Relaxed structures from a DFT study of the reaction GeH3* + H* → GeH2* + H2(g) (elimination from an adsorbed fragment; the group's H leaves with the other site's H) at neighbouring atoms of two dimers in one row (Ge-GeH3 and Ge-H) on otherwise H-covered Ge(001)-2×1

They can include metastable forms and reference structures, such as a clean host or a free molecule. Learned potentials proposed many of the starting structures, and made any amorphous part.

A slab (Ge113H50), relaxed in r2SCAN+rVV10 with the first 64 atoms held:
163
Lattice="16.001 0 0 0 16.001 0 0 0 25" pbc="T T F"
H 2 0.829 6
H 6 0.829 6
H 10.001 0.829 6
H 14.001 0.829 6
H 2 3.171 6
H 6 3.171 6
H 10.001 3.171 6
H 14.001 3.171 6
H 2 4.829 6
H 6 4.829 6
H 10.001 4.829 6
H 14.001 4.829 6
H 2 7.171 6
H 6 7.171 6
H 10.001 7.171 6
H 14.001 7.171 6
H 2 8.83 6
H 6 8.83 6
H 10.001 8.83 6
H 14.001 8.83 6
H 2 11.172 6
H 6 11.172 6
H 10.001 11.172 6
H 14.001 11.172 6
H 2 12.83 6
H 6 12.83 6
H 10.001 12.83 6
H 14.001 12.83 6
H 2 15.172 6
H 6 15.172 6
H 10.001 15.172 6
H 14.001 15.172 6
Ge 2 2 7
Ge 6 2 7
Ge 10.001 2 7
Ge 14.001 2 7
Ge 2 6 7
Ge 6 6 7
Ge 10.001 6 7
Ge 14.001 6 7
Ge 2 10.001 7
Ge 6 10.001 7
Ge 10.001 10.001 7
Ge 14.001 10.001 7
Ge 2 14.001 7
Ge 6 14.001 7
Ge 10.001 14.001 7
Ge 14.001 14.001 7
Ge 0 2 8.414
Ge 4 2 8.414
Ge 8.001 2 8.414
Ge 12.001 2 8.414
Ge 0 6 8.414
Ge 4 6 8.414
Ge 8.001 6 8.414
Ge 12.001 6 8.414
Ge 0 10.001 8.414
Ge 4 10.001 8.414
Ge 8.001 10.001 8.414
Ge 12.001 10.001 8.414
Ge 0 14.001 8.414
Ge 4 14.001 8.414
Ge 8.001 14.001 8.414
Ge 12.001 14.001 8.414
Ge 4.031 0 9.822
Ge 7.969 0 9.823
Ge 12.032 0 9.823
Ge 15.969 0 9.823
Ge 4.031 4 9.822
Ge 7.969 4 9.822
Ge 12.032 4 9.822
Ge 15.97 4 9.823
Ge 4.031 8 9.822
Ge 7.969 8.001 9.823
Ge 12.032 8 9.822
Ge 15.969 8.001 9.823
Ge 4.031 12.001 9.823
Ge 7.969 12.001 9.822
Ge 12.033 12.001 9.822
Ge 15.97 12.001 9.823
Ge 2 0 11.149
Ge 2 4 11.15
Ge 10.001 3.999 11.149
Ge 2 8 11.15
Ge 10 8 11.15
Ge 2 12 11.15
Ge 10.001 12.002 11.148
Ge 10 0 11.15
Ge 6 0 11.32
Ge 14 0 11.321
Ge 6 4 11.32
Ge 14.001 3.999 11.32
Ge 6 8 11.319
Ge 14 8 11.321
Ge 6 12.001 11.32
Ge 14.001 12.001 11.32
Ge 1.999 2 12.513
Ge 10 2.001 12.513
Ge 2 6 12.513
Ge 10.001 5.999 12.511
Ge 2 10 12.514
Ge 10.002 10.002 12.511
Ge 1.999 14.001 12.513
Ge 10 14 12.513
Ge 5.999 2 12.782
Ge 13.999 2 12.784
Ge 6 6.001 12.782
Ge 14 6 12.782
Ge 6 10 12.782
Ge 14.001 10.001 12.782
Ge 5.999 14.001 12.782
Ge 13.999 14 12.784
Ge 0.117 2 14.072
Ge 3.882 1.999 14.072
Ge 8.117 2.001 14.071
Ge 11.881 2 14.075
Ge 0.117 6 14.072
Ge 3.882 5.999 14.072
Ge 8.119 6.004 14.07
Ge 11.882 5.997 14.071
Ge 0.118 10.001 14.073
Ge 3.883 10 14.073
Ge 8.119 9.997 14.068
Ge 11.883 10.003 14.071
Ge 0.117 14.001 14.072
Ge 3.881 14 14.072
Ge 8.117 14 14.072
Ge 11.881 13.999 14.075
Ge 0.752 0 15.333
Ge 3.247 -0.001 15.333
Ge 8.75 0 15.332
Ge 11.246 -0.001 15.334
Ge 0.751 4 15.333
Ge 3.247 4 15.333
Ge 8.749 4.002 15.332
Ge 11.245 4.001 15.336
Ge 0.753 8 15.333
Ge 3.248 7.999 15.332
Ge 11.245 8 15.323
Ge 0.752 12.001 15.333
Ge 3.247 12 15.334
Ge 8.749 11.999 15.332
Ge 11.245 11.999 15.336
Ge 8.745 8.001 15.35
H 0.216 -0.001 16.775
H 3.783 0 16.775
H 8.214 0 16.774
H 11.78 0 16.777
H 0.216 3.999 16.775
H 3.779 4 16.776
H 8.21 3.996 16.774
H 11.776 4.007 16.78
H 0.218 7.999 16.776
H 3.787 7.999 16.772
H 11.77 8.001 16.771
H 0.215 12 16.775
H 3.781 12.002 16.777
H 8.211 12.001 16.773
H 11.777 11.996 16.78
Ge 8.005 8.005 17.65
H 6.482 8.041 17.739
H 8.515 6.749 18.351
H 8.575 9.226 18.365

A slab (Ge113H48), relaxed in r2SCAN+rVV10 with the first 64 atoms held:
161
Lattice="16.001 0 0 0 16.001 0 0 0 25" pbc="T T F"
H 2 0.829 6
H 6 0.829 6
H 10.001 0.829 6
H 14.001 0.829 6
H 2 3.171 6
H 6 3.171 6
H 10.001 3.171 6
H 14.001 3.171 6
H 2 4.829 6
H 6 4.829 6
H 10.001 4.829 6
H 14.001 4.829 6
H 2 7.171 6
H 6 7.171 6
H 10.001 7.171 6
H 14.001 7.171 6
H 2 8.83 6
H 6 8.83 6
H 10.001 8.83 6
H 14.001 8.83 6
H 2 11.172 6
H 6 11.172 6
H 10.001 11.172 6
H 14.001 11.172 6
H 2 12.83 6
H 6 12.83 6
H 10.001 12.83 6
H 14.001 12.83 6
H 2 15.172 6
H 6 15.172 6
H 10.001 15.172 6
H 14.001 15.172 6
Ge 2 2 7
Ge 6 2 7
Ge 10.001 2 7
Ge 14.001 2 7
Ge 2 6 7
Ge 6 6 7
Ge 10.001 6 7
Ge 14.001 6 7
Ge 2 10.001 7
Ge 6 10.001 7
Ge 10.001 10.001 7
Ge 14.001 10.001 7
Ge 2 14.001 7
Ge 6 14.001 7
Ge 10.001 14.001 7
Ge 14.001 14.001 7
Ge 0 2 8.414
Ge 4 2 8.414
Ge 8.001 2 8.414
Ge 12.001 2 8.414
Ge 0 6 8.414
Ge 4 6 8.414
Ge 8.001 6 8.414
Ge 12.001 6 8.414
Ge 0 10.001 8.414
Ge 4 10.001 8.414
Ge 8.001 10.001 8.414
Ge 12.001 10.001 8.414
Ge 0 14.001 8.414
Ge 4 14.001 8.414
Ge 8.001 14.001 8.414
Ge 12.001 14.001 8.414
Ge 15.961 -0.001 9.826
Ge 4.033 4.003 9.831
Ge 7.966 4.003 9.831
Ge 12.011 4.008 9.841
Ge 15.961 4.002 9.826
Ge 4.027 7.993 9.812
Ge 7.971 7.996 9.816
Ge 12.057 7.985 9.804
Ge 15.978 7.998 9.82
Ge 4.027 12.008 9.812
Ge 7.971 12.005 9.816
Ge 12.058 12.016 9.804
Ge 15.978 12.003 9.82
Ge 4.033 15.998 9.831
Ge 7.966 15.998 9.831
Ge 12.011 15.993 9.841
Ge 1.994 4 11.15
Ge 2.005 8 11.15
Ge 10.025 7.96 11.104
Ge 2.005 12.002 11.15
Ge 10.025 12.042 11.104
Ge 1.994 0.001 11.15
Ge 9.976 4.021 11.194
Ge 9.976 15.979 11.194
Ge 6.005 4.007 11.34
Ge 13.989 4.003 11.331
Ge 5.991 7.982 11.298
Ge 14.014 7.993 11.315
Ge 5.991 12.019 11.298
Ge 14.014 12.009 11.315
Ge 6.005 15.994 11.339
Ge 13.989 15.997 11.331
Ge 10.122 10.001 12.351
Ge 1.993 2 12.515
Ge 9.987 2 12.532
Ge 1.991 6 12.513
Ge 2.027 10.001 12.512
Ge 1.991 14.002 12.513
Ge 9.959 6.038 12.581
Ge 9.959 13.963 12.582
Ge 5.99 10 12.701
Ge 5.996 2 12.795
Ge 13.989 2 12.792
Ge 6.004 6.015 12.814
Ge 13.987 6.006 12.797
Ge 14.039 10.001 12.756
Ge 6.004 13.986 12.814
Ge 13.987 13.995 12.798
Ge 8.195 10.002 13.751
Ge 11.918 10.001 14.009
Ge 0.11 2 14.076
Ge 3.874 2 14.076
Ge 8.109 2 14.094
Ge 11.871 1.999 14.089
Ge 0.113 6.004 14.078
Ge 3.872 6 14.07
Ge 11.867 6.019 14.106
Ge 0.14 10.001 14.063
Ge 3.914 10.001 14.072
Ge 0.112 13.997 14.078
Ge 3.872 14.002 14.07
Ge 11.867 13.981 14.107
Ge 8.081 6.076 14.206
Ge 8.082 13.925 14.204
Ge 0.746 -0.001 15.336
Ge 3.241 -0.001 15.336
Ge 0.746 4.001 15.336
Ge 3.241 4.002 15.336
Ge 0.762 8.005 15.332
Ge 3.259 8.003 15.331
Ge 11.241 8.059 15.317
Ge 8.743 8.233 15.349
Ge 11.239 11.943 15.319
Ge 0.762 11.996 15.332
Ge 3.259 11.999 15.332
Ge 8.741 4.007 15.374
Ge 11.239 4.005 15.354
Ge 8.742 11.768 15.35
Ge 8.74 15.994 15.374
Ge 11.239 15.995 15.354
H 0.211 -0.002 16.779
H 8.232 0.047 16.826
H 11.779 0.004 16.795
H 0.212 4 16.779
H 3.778 4.004 16.778
H 8.233 3.951 16.826
H 11.78 3.997 16.795
H 0.227 8.017 16.774
H 3.794 8.001 16.774
H 11.797 8.115 16.752
H 11.794 11.887 16.755
H 0.226 11.984 16.774
H 3.795 12.003 16.774
H 3.778 15.998 16.778
H 6.484 10.001 17.011
Ge 8.023 10.001 16.99
H 8.517 10.002 18.448
